Relaxed surfaces of ZnCuZrTe3 (C2/m)

Miller indices refer to the conventional cell with roughly a = 21.0 Å, b = 4.1 Å, c = 7.5 Å, beta = 99.2°. A slab's termination, or an adsorbate's site, needn't be the most stable one. Unless it was free, the lattice is the bulk crystal's, which may come from another functional.

A (20-1) slab (4 Cu, 12 Te, 4 Zn and 4 Zr atoms), relaxed in r2SCAN:
24
Lattice="4.1025 0 0 2.0512 11.9908 0 0 0 25.7194" pbc="T T F"
Te 2.051 7.089 7.537
Te 2.051 2.969 7.793
Zr 4.102 5.1 8.158
Te 4.102 10.745 8.428
Zn 2.051 9.416 9.223
Cu 4.102 2.747 9.538
Cu 2.051 1.065 9.582
Zn 2.051 6.575 10.175
Te 4.102 5.037 10.934
Te 4.102 0.935 11.302
Zr 4.102 10.851 11.57
Te 2.051 8.663 11.774
Te 2.051 2.854 13.946
Zr 4.102 0.666 14.15
Te 4.102 10.581 14.417
Te 4.102 6.48 14.786
Zn 2.051 4.942 15.544
Cu 2.051 10.451 16.137
Cu 4.102 8.77 16.182
Zn 2.051 2.101 16.496
Te 4.102 0.771 17.291
Zr 4.102 6.416 17.561
Te 2.051 8.547 17.926
Te 2.051 4.428 18.182

A (20-1) slab (4 Cu, 12 Te, 4 Zn and 4 Zr atoms), relaxed in r2SCAN:
24
Lattice="4.1025 0 0 2.0512 11.9908 0 0 0 30.3319" pbc="T T F"
Te 2.051 3.371 6.649
Zn 4.102 2.51 7.934
Cu 2.051 4.782 8.676
Te 4.102 1.101 10.102
Te 4.102 5.277 10.238
Zr 2.051 3.082 10.69
Te 2.051 7.074 12.978
Zr 4.102 4.956 13.182
Te 2.051 2.771 13.458
Te 4.102 10.603 14.043
Zn 2.051 9.178 14.762
Cu 4.102 2.792 15.124
Cu 2.051 0.888 15.208
Zn 2.051 6.494 15.57
Te 4.102 5.069 16.289
Te 4.102 0.91 16.874
Zr 4.102 10.716 17.15
Te 2.051 8.597 17.354
Zr 4.102 0.599 19.642
Te 4.102 10.394 20.094
Te 2.051 2.58 20.23
Cu 2.051 10.89 21.655
Zn 2.051 1.171 22.398
Te 4.102 0.31 23.683

A (100) slab (4 Cu, 12 Te, 4 Zn and 4 Zr atoms), relaxed in r2SCAN:
24
Lattice="4.1025 0 0 0 7.6855 0 0 0 33.279" pbc="T T F"
Zn 0 1.199 7.943
Te 2.051 2.686 8.21
Te 0 6.385 8.271
Zr 2.051 7.612 9.998
Cu 2.051 2.73 10.798
Te 2.051 5.203 11.509
Te 0 1.278 11.69
Cu 0 3.75 12.343
Zr 0 6.505 13.229
Te 2.051 0.195 14.859
Te 0 3.959 14.91
Zn 2.051 5.355 15.702
Zn 2.051 7.61 17.577
Te 0 1.321 18.369
Te 2.051 5.084 18.42
Zr 0 6.46 20.05
Cu 0 1.53 20.936
Te 0 4.002 21.589
Te 2.051 0.077 21.77
Cu 2.051 2.55 22.481
Zr 2.051 5.353 23.281
Te 0 6.58 25.008
Te 2.051 2.594 25.069
Zn 0 4.08 25.336

A (40-1) slab (6 Cu, 18 Te, 6 Zn and 6 Zr atoms), relaxed in r2SCAN:
36
Lattice="4.1025 0 0 2.0512 17.3922 0 0 0 28.4917" pbc="T T F"
Te 2.051 9.501 7.316
Zn 4.102 8.131 7.945
Te 2.051 13.574 8.472
Cu 2.051 11.099 9.355
Zr 4.102 15.392 9.628
Te 4.102 6.287 9.651
Te 4.102 0.071 9.817
Cu 4.102 12.685 9.987
Zr 2.051 8.28 10.421
Te 4.102 10.348 10.94
Te 2.051 3.072 11.99
Zn 2.051 15.984 12.066
Te 4.102 14.277 12.169
Zn 4.102 1.551 12.274
Te 2.051 7.077 12.988
Zr 4.102 9.131 13.542
Cu 2.051 4.712 13.964
Te 2.051 11.232 14.133
Te 2.051 17.291 14.359
Cu 4.102 6.42 14.528
Zr 2.051 2 14.95
Te 4.102 4.055 15.504
Zn 2.051 9.581 16.218
Te 4.102 14.247 16.323
Zn 2.051 12.54 16.426
Te 4.102 8.059 16.502
Te 2.051 0.784 17.551
Zr 4.102 2.852 18.07
Cu 4.102 15.839 18.505
Te 2.051 11.061 18.675
Te 2.051 4.844 18.841
Zr 4.102 13.132 18.864
Cu 4.102 0.033 19.136
Te 2.051 14.949 20.02
Zn 2.051 3 20.547
Te 4.102 1.63 21.175

A (10-1) slab (6 Cu, 18 Te, 6 Zn and 6 Zr atoms), relaxed in r2SCAN:
36
Lattice="4.1025 0 0 0 20.8542 0 0 0 26.4771" pbc="T T F"
Te 0 11.678 7.18
Te 2.051 7.971 7.769
Cu 0 14.001 8.053
Zn 2.051 10.771 8.441
Zr 0 6.299 9.006
Te 2.051 4.168 9.353
Te 2.051 14.857 9.372
Zn 2.051 8.339 10.428
Zr 0 12.922 10.445
Cu 0 4.515 11.072
Te 2.051 10.891 11.123
Te 2.051 0.348 11.349
Te 0 17.498 11.385
Cu 2.051 2.904 11.639
Te 0 7.151 11.658
Zr 2.051 15.513 12.209
Zn 0 20.042 12.439
Te 0 13.619 13.171
Te 0 3.344 13.306
Zn 0 17.775 14.038
Zr 2.051 1.45 14.268
Te 0 9.812 14.819
Cu 2.051 14.059 14.838
Te 2.051 16.615 15.128
Te 0 20.319 15.092
Te 2.051 6.072 15.354
Cu 0 12.448 15.406
Zr 0 4.041 16.032
Zn 2.051 8.624 16.05
Te 2.051 2.106 17.105
Te 2.051 12.795 17.124
Zr 0 10.664 17.471
Zn 2.051 6.192 18.036
Cu 0 2.962 18.425
Te 2.051 8.991 18.709
Te 0 5.285 19.297

A (20-1) slab (4 Cu, 12 Te, 4 Zn and 4 Zr atoms), relaxed in RPBE:
24
Lattice="4.1825 0 0 2.0913 12.1775 0 0 0 26.1032" pbc="T T F"
Te 2.091 7.046 7.501
Te 2.091 2.932 7.883
Zr 4.183 5.076 8.219
Te 4.183 10.833 8.537
Zn 2.091 9.482 9.313
Cu 2.091 0.997 9.725
Cu 4.183 2.719 9.688
Zn 2.091 6.658 10.196
Te 4.183 5.107 11.008
Te 4.183 0.857 11.489
Zr 4.183 10.941 11.728
Te 2.091 8.751 11.901
Te 2.091 2.682 14.203
Zr 4.183 0.492 14.375
Te 4.183 10.576 14.614
Te 4.183 6.327 15.096
Zn 2.091 4.776 15.908
Cu 4.183 8.715 16.415
Cu 2.091 10.436 16.378
Zn 2.091 1.951 16.79
Te 4.183 0.6 17.566
Zr 4.183 6.358 17.885
Te 2.091 8.502 18.22
Te 2.091 4.388 18.602

A (20-1) slab with H added as an adsorbate (8 Cu, 1 H, 24 Te, 8 Zn and 8 Zr atoms), relaxed in RPBE with the first 24 atoms held:
49
Lattice="8.365 0 0 2.0913 12.1775 0 0 0 26.1032" pbc="T T F"
Te 2.091 7.046 6.251
Te 6.274 7.046 6.251
Te 2.091 2.932 6.633
Te 6.274 2.932 6.633
Zr 4.183 5.076 6.969
Zr 8.365 5.076 6.969
Te 4.183 10.833 7.287
Te 8.365 10.833 7.287
Zn 2.091 9.482 8.063
Zn 6.274 9.482 8.063
Cu 4.183 2.719 8.438
Cu 8.365 2.719 8.438
Cu 2.091 0.997 8.475
Cu 6.274 0.997 8.475
Zn 2.091 6.658 8.946
Zn 6.274 6.658 8.946
Te 4.183 5.107 9.758
Te 8.365 5.107 9.758
Te 4.183 0.857 10.239
Te 8.365 0.857 10.239
Zr 4.183 10.941 10.478
Zr 8.365 10.941 10.478
Te 2.091 8.751 10.651
Te 6.274 8.751 10.651
Te 2.091 2.712 12.956
Te 6.273 2.686 12.976
Zr 4.151 0.506 13.133
Zr 8.394 0.504 13.136
Te 4.18 10.559 13.387
Te 8.362 10.613 13.353
Te 8.363 6.34 13.854
Te 4.185 6.412 13.873
Zn 6.219 4.839 14.631
Zn 2.145 4.851 14.637
Cu 2.082 10.421 15.109
Cu 6.275 10.433 15.116
Cu 8.36 8.753 15.176
Cu 4.18 8.679 15.295
Zn 2.079 1.988 15.556
Zn 6.279 1.972 15.572
Te 4.172 0.607 16.3
Te 8.369 0.585 16.302
Zr 8.363 6.405 16.637
Zr 4.185 6.306 16.835
Te 2.034 8.548 16.98
Te 6.324 8.552 16.981
Te 2.042 4.357 17.331
Te 6.322 4.358 17.334
H 4.176 7.158 18.494

A (20-1) slab with H added as an adsorbate (8 Cu, 1 H, 24 Te, 8 Zn and 8 Zr atoms), relaxed in RPBE with the first 24 atoms held:
49
Lattice="8.365 0 0 2.0913 12.1775 0 0 0 26.1032" pbc="T T F"
Te 2.091 7.046 6.251
Te 6.274 7.046 6.251
Te 2.091 2.932 6.633
Te 6.274 2.932 6.633
Zr 4.183 5.076 6.969
Zr 8.365 5.076 6.969
Te 4.183 10.833 7.287
Te 8.365 10.833 7.287
Zn 2.091 9.482 8.063
Zn 6.274 9.482 8.063
Cu 4.183 2.719 8.438
Cu 8.365 2.719 8.438
Cu 2.091 0.997 8.475
Cu 6.274 0.997 8.475
Zn 2.091 6.658 8.946
Zn 6.274 6.658 8.946
Te 4.183 5.107 9.758
Te 8.365 5.107 9.758
Te 4.183 0.857 10.239
Te 8.365 0.857 10.239
Zr 4.183 10.941 10.478
Zr 8.365 10.941 10.478
Te 2.091 8.751 10.651
Te 6.274 8.751 10.651
Te 2.098 2.674 12.927
Te 6.268 2.722 13.014
Zr 4.205 0.513 13.141
Zr 8.344 0.534 13.131
Te 4.186 10.621 13.38
Te 8.363 10.597 13.371
Te 4.157 6.394 13.825
Te 8.393 6.387 13.825
Zn 2.094 4.755 14.606
Zn 6.274 4.944 14.645
Cu 2.081 10.505 15.121
Cu 4.163 8.783 15.225
Cu 8.389 8.769 15.225
Cu 6.286 10.417 15.189
Zn 2.107 1.933 15.529
Zn 6.262 2.201 15.711
H 2.093 6.508 15.816
Te 4.225 0.625 16.287
Te 8.329 0.672 16.289
Zr 3.872 6.4 16.623
Zr 8.681 6.394 16.624
Te 6.275 8.432 16.971
Te 2.09 8.764 17.131
Te 6.272 4.577 17.316
Te 2.098 4.203 17.412

A (20-1) slab with H added as an adsorbate (8 Cu, 1 H, 24 Te, 8 Zn and 8 Zr atoms), relaxed in RPBE with the first 24 atoms held:
49
Lattice="8.365 0 0 2.0913 12.1775 0 0 0 26.1032" pbc="T T F"
Te 2.091 7.046 6.251
Te 6.274 7.046 6.251
Te 2.091 2.932 6.633
Te 6.274 2.932 6.633
Zr 4.183 5.076 6.969
Zr 8.365 5.076 6.969
Te 4.183 10.833 7.287
Te 8.365 10.833 7.287
Zn 2.091 9.482 8.063
Zn 6.274 9.482 8.063
Cu 4.183 2.719 8.438
Cu 8.365 2.719 8.438
Cu 2.091 0.997 8.475
Cu 6.274 0.997 8.475
Zn 2.091 6.658 8.946
Zn 6.274 6.658 8.946
Te 4.183 5.107 9.758
Te 8.365 5.107 9.758
Te 4.183 0.857 10.239
Te 8.365 0.857 10.239
Zr 4.183 10.941 10.478
Zr 8.365 10.941 10.478
Te 2.091 8.751 10.651
Te 6.274 8.751 10.651
Te 2.084 3.039 12.916
Te 6.288 2.611 13.047
Zr 0.392 0.617 13.221
Zr 3.793 0.626 13.208
Te 4.174 10.339 13.3
Te 8.372 10.867 13.371
Te 4.278 6.431 13.845
Te 8.306 6.526 13.789
H 2.096 0.537 14.096
Zn 6.319 4.783 14.584
Zn 2.083 5.109 14.632
Cu 8.373 8.917 15.128
Cu 6.202 10.561 15.093
Cu 2.16 10.505 15.153
Cu 4.169 8.734 15.261
Zn 6.29 1.837 15.58
Zn 2.088 2.296 15.605
Te 0.12 0.676 16.344
Te 4.079 0.705 16.34
Zr 4.38 6.413 16.636
Zr 8.218 6.503 16.572
Te 2.071 8.538 16.981
Te 6.295 8.679 16.985
Te 6.342 4.382 17.306
Te 2.092 4.591 17.291

A (20-1) slab with CO added as an adsorbate (1 C, 8 Cu, 1 O, 24 Te, 8 Zn and 8 Zr atoms), relaxed in RPBE with the first 24 atoms held:
50
Lattice="8.365 0 0 2.0913 12.1775 0 0 0 26.1032" pbc="T T F"
Te 2.091 7.046 6.251
Te 6.274 7.046 6.251
Te 2.091 2.932 6.633
Te 6.274 2.932 6.633
Zr 4.183 5.076 6.969
Zr 8.365 5.076 6.969
Te 4.183 10.833 7.287
Te 8.365 10.833 7.287
Zn 2.091 9.482 8.063
Zn 6.274 9.482 8.063
Cu 4.183 2.719 8.438
Cu 8.365 2.719 8.438
Cu 2.091 0.997 8.475
Cu 6.274 0.997 8.475
Zn 2.091 6.658 8.946
Zn 6.274 6.658 8.946
Te 4.183 5.107 9.758
Te 8.365 5.107 9.758
Te 4.183 0.857 10.239
Te 8.365 0.857 10.239
Zr 4.183 10.941 10.478
Zr 8.365 10.941 10.478
Te 2.091 8.751 10.651
Te 6.274 8.751 10.651
Te 2.093 2.702 12.975
Te 6.273 2.687 12.983
Zr 4.168 0.514 13.135
Zr 8.38 0.52 13.145
Te 4.183 10.577 13.374
Te 8.365 10.614 13.365
Te 8.362 6.34 13.836
Te 4.185 6.381 13.81
Zn 6.219 4.848 14.652
Zn 2.146 4.862 14.652
Cu 2.103 10.428 15.125
Cu 6.261 10.439 15.131
Cu 4.187 8.674 15.186
Cu 8.36 8.744 15.159
Zn 2.083 2.014 15.585
Zn 6.283 2.009 15.597
Te 4.179 0.618 16.302
Te 8.369 0.598 16.307
Zr 8.362 6.392 16.612
Zr 4.185 6.355 16.771
Te 2.063 8.528 16.991
Te 6.301 8.532 16.994
Te 2.054 4.378 17.337
Te 6.312 4.378 17.343
C 4.182 6.791 19.003
O 4.183 6.995 20.143

A (20-1) slab with CO added as an adsorbate (1 C, 8 Cu, 1 O, 24 Te, 8 Zn and 8 Zr atoms), relaxed in RPBE with the first 24 atoms held:
50
Lattice="8.365 0 0 2.0913 12.1775 0 0 0 26.1032" pbc="T T F"
Te 2.091 7.046 6.251
Te 6.274 7.046 6.251
Te 2.091 2.932 6.633
Te 6.274 2.932 6.633
Zr 4.183 5.076 6.969
Zr 8.365 5.076 6.969
Te 4.183 10.833 7.287
Te 8.365 10.833 7.287
Zn 2.091 9.482 8.063
Zn 6.274 9.482 8.063
Cu 4.183 2.719 8.438
Cu 8.365 2.719 8.438
Cu 2.091 0.997 8.475
Cu 6.274 0.997 8.475
Zn 2.091 6.658 8.946
Zn 6.274 6.658 8.946
Te 4.183 5.107 9.758
Te 8.365 5.107 9.758
Te 4.183 0.857 10.239
Te 8.365 0.857 10.239
Zr 4.183 10.941 10.478
Zr 8.365 10.941 10.478
Te 2.091 8.751 10.651
Te 6.274 8.751 10.651
Te 2.095 2.728 12.909
Zr 8.34 0.584 13.143
Te 6.256 2.781 13.072
Zr 4.206 0.55 13.178
Te 4.213 10.62 13.363
Te 8.345 10.587 13.368
Te 4.043 6.438 13.978
Te 8.402 6.45 14.029
Zn 2.039 4.788 14.685
Zn 6.213 5.071 14.74
Cu 2.1 10.569 14.973
Cu 6.3 10.339 15.191
Cu 4.147 8.757 15.286
Zn 2.115 1.885 15.465
Cu 8.462 8.76 15.454
Zn 6.216 2.226 15.738
Te 8.302 0.673 16.248
Te 4.219 0.558 16.266
Zr 3.764 6.395 16.919
Zr 8.528 6.373 16.958
Te 6.23 8.478 17.097
Te 2.199 9.072 17.056
Te 2.038 3.981 17.251
Te 6.171 4.536 17.418
C 2.097 6.711 18.192
O 9.416 6.772 18.909
